Relaxed surfaces of HgSnCuAgSe4 (I-4)

Miller indices refer to the conventional cell with roughly a = 6.0 Å, c = 11.7 Å. A slab's termination, or an adsorbate's site, needn't be the most stable one. Unless it was free, the lattice is the bulk crystal's, which may come from another functional.

A (101) slab (6 Ag, 6 Cu, 6 Hg, 24 Se and 6 Sn atoms), relaxed in r2SCAN with the first 22 atoms held:
48
Lattice="7.2194 0 0 -2.2171 10.9285 0 0 0 30.429" pbc="T T F"
Se 0.058 1.794 11.965
Se 2.559 7.258 11.965
Hg 4.718 1.145 12.543
Hg 0 6.609 12.543
Se 3.371 3.363 13.299
Se -1.347 8.827 13.299
Cu 1.109 2.797 13.879
Cu 3.61 8.261 13.879
Se -0.03 4.803 14.553
Se 2.471 10.267 14.553
Sn 4.718 4.449 15.214
Sn 0 9.914 15.214
Se 1.036 1.23 15.698
Se 3.537 6.694 15.698
Ag 5.827 0.637 16.55
Ag 1.109 6.102 16.55
Se 4.776 2.939 17.308
Se 0.058 8.403 17.308
Hg 2.217 2.29 17.886
Hg 4.718 7.754 17.886
Se 0.87 4.507 18.642
Se 3.371 9.972 18.642
Se 1.221 7.875 7.775
Se 5.842 2.494 7.961
Hg 6.712 0.219 8.389
Se 2.373 3.787 8.911
Cu -0.442 7.081 9.084
Cu 3.847 2.007 9.163
Se 4.94 8.83 9.161
Sn 2.363 8.685 9.818
Sn 0.099 3.414 9.938
Se 3.481 0.069 10.43
Se 5.895 5.505 10.489
Ag 3.288 4.857 11.086
Ag -1.26 10.372 11.112
Cu 1.117 9.372 19.244
Cu 5.849 3.838 19.293
Se 2.251 0.491 19.93
Se 4.641 5.906 19.859
Sn 6.947 0.338 20.466
Sn 2.2 5.364 20.658
Se 0.817 7.642 20.954
Se 5.922 2.485 21.235
Ag 3.359 2.324 21.439
Ag 5.406 7.692 21.5
Hg 2.669 8.794 22.085
Se 4.791 9.864 22.743
Se 2.221 4.183 22.789

A (101) slab (3 Ag, 3 Cu, 3 Hg, 12 Se and 3 Sn atoms), relaxed in r2SCAN with the first 10 atoms held:
24
Lattice="6.0095 0 0 -3.0047 6.5644 0 0 0 29.5772" pbc="T T F"
Se 4.46 0.43 11.691
Ag 3.005 5.033 12.543
Se 1.35 3.12 13.3
Hg 3.005 1.063 13.879
Se -1.456 5.479 14.634
Cu 0 3.658 15.214
Se 4.66 1.787 15.889
Sn 3.005 6.252 16.55
Se 1.456 4.244 17.034
Ag 3.005 2.282 17.886
Se 1.057 5.69 7.561
Ag -0.225 0.782 8.17
Hg 2.742 4.422 8.957
Se 1.713 1.784 9.354
Cu 0.22 6.429 9.666
Se -1.242 4.595 10.574
Sn 0.027 2.403 11.206
Se 1.287 0.393 18.655
Hg 0.031 5.043 19.214
Se 4.726 2.7 19.907
Cu -0.033 0.735 20.7
Sn 2.603 3.202 21.182
Se 1.547 5.508 21.377
Se 1.663 1.248 22.292

A (103) slab (4 Ag, 4 Cu, 4 Hg, 16 Se and 4 Sn atoms), relaxed in r2SCAN with the first 12 atoms held:
32
Lattice="6.0095 0 0 -3.0047 10.7387 0 0 0 27.2273" pbc="T T F"
Se 1.655 5.972 11.517
Cu 3.005 7.93 11.862
Se 1.549 9.799 12.265
Hg 0 1.3 12.679
Se 4.354 3.372 13.2
Ag 0 5.408 13.495
Se -1.549 7.533 13.732
Sn 0 9.516 14.312
Se 1.655 0.928 14.783
Cu 3.005 2.886 15.128
Se 1.549 4.754 15.531
Hg 3.005 6.994 15.945
Se 1.429 7.022 7.285
Se 4.735 0.428 7.925
Sn 2.507 8.868 8.505
Se 4.402 4.066 8.901
Cu -0.337 2.116 9.221
Hg 0.055 6.038 9.282
Se -1.533 8.433 10.006
Ag 0.261 10.442 9.968
Se 1.565 1.752 10.515
Sn 3.014 3.837 11.05
Se 1.443 9.171 16.421
Se 4.584 2.429 16.918
Ag 0.363 0.288 17.039
Sn -0.017 4.518 17.59
Cu -0.344 9.132 17.91
Se -1.204 6.807 18.019
Hg 2.695 1.779 18.6
Ag 2.969 5.545 19.104
Se -1.552 10.439 19.321
Se 1.226 3.921 19.733

A (001) slab (6 Ag, 6 Cu, 6 Hg, 24 Se and 6 Sn atoms), relaxed in r2SCAN with the first 28 atoms held:
48
Lattice="8.4987 0 0 0 8.4987 0 0 0 31.9091" pbc="T T F"
Se 2.2 0.141 11.682
Se 2.05 4.108 11.682
Se 6.449 4.39 11.682
Se 6.299 8.358 11.682
Cu 2.125 2.125 13.036
Ag 6.374 2.125 13.036
Ag 2.125 6.374 13.036
Cu 6.374 6.374 13.036
Se 0.141 2.05 14.39
Se 4.108 2.2 14.39
Se 4.39 6.299 14.39
Se 8.358 6.449 14.39
Sn 0 0 15.955
Hg 4.249 0 15.955
Hg 0 4.249 15.955
Sn 4.249 4.249 15.955
Se 6.449 0.141 17.519
Se 6.299 4.108 17.519
Se 2.2 4.39 17.519
Se 2.05 8.358 17.519
Ag 2.125 2.125 18.873
Cu 6.374 2.125 18.873
Cu 2.125 6.374 18.873
Ag 6.374 6.374 18.873
Se 4.39 2.05 20.227
Se 8.358 2.2 20.227
Se 0.141 6.299 20.227
Se 4.108 6.449 20.227
Ag 6.374 6.374 8.312
Se 4.142 2.022 8.508
Cu 6.374 2.125 8.474
Se 0.108 2.227 8.508
Se 0.322 6.251 8.527
Se 3.927 6.497 8.527
Sn 4.23 -0.001 10.122
Sn 0.02 4.25 10.122
Hg 4.245 4.266 10.062
Hg 0.004 8.482 10.062
Hg 0.555 0.037 21.707
Hg 3.694 4.213 21.707
Sn 4.239 0.002 21.808
Sn 0.01 4.247 21.808
Se 6.242 4.256 23.151
Se 6.506 8.492 23.151
Se 2.407 0.081 23.495
Se 1.843 4.169 23.495
Cu 6.374 6.374 23.718
Ag 6.374 2.125 24.389

A (102) slab (5 Ag, 5 Cu, 5 Hg, 20 Se and 5 Sn atoms), relaxed in r2SCAN with the first 8 atoms held:
40
Lattice="6.0095 0 0 0 16.7544 0 0 0 23.0633" pbc="T T F"
Se 1.456 3.919 11.387
Ag 3.005 1.788 11.569
Sn 3.005 5.977 11.569
Se 1.655 8.178 11.611
Cu 3.005 10.166 11.569
Se 1.549 12.077 11.6
Hg 3.005 14.354 11.569
Se 1.35 16.488 11.676
Se 1.723 12.598 7.031
Se 1.155 4.022 7.13
Se 1.348 8.388 7.228
Se 1.514 16.436 7.45
Ag 2.375 6.107 7.919
Hg 2.625 2.176 7.988
Sn 2.514 10.454 8.045
Cu 2.658 14.48 8.029
Ag 0.336 12.255 9.222
Cu 0.185 3.954 9.275
Se 4.568 14.303 9.367
Se 4.494 5.746 9.456
Hg 5.977 7.914 9.521
Sn 5.988 16.461 9.459
Se 4.734 1.962 9.559
Se 4.467 10.317 9.633
Se 4.558 10.047 13.449
Hg 5.909 4.02 13.607
Se 4.665 1.525 13.657
Sn 5.98 12.185 13.676
Se 4.704 14.429 13.689
Se 4.334 6.12 13.766
Cu 0.2 16.354 13.799
Ag 0.323 8.008 13.978
Sn 2.519 1.686 14.972
Ag 2.566 14.219 15.124
Cu 2.474 5.889 15.219
Hg 2.618 9.743 15.246
Se 1.516 3.857 15.799
Se 1.312 12.084 15.813
Se 1.391 16.408 15.86
Se 1.512 7.704 16.251
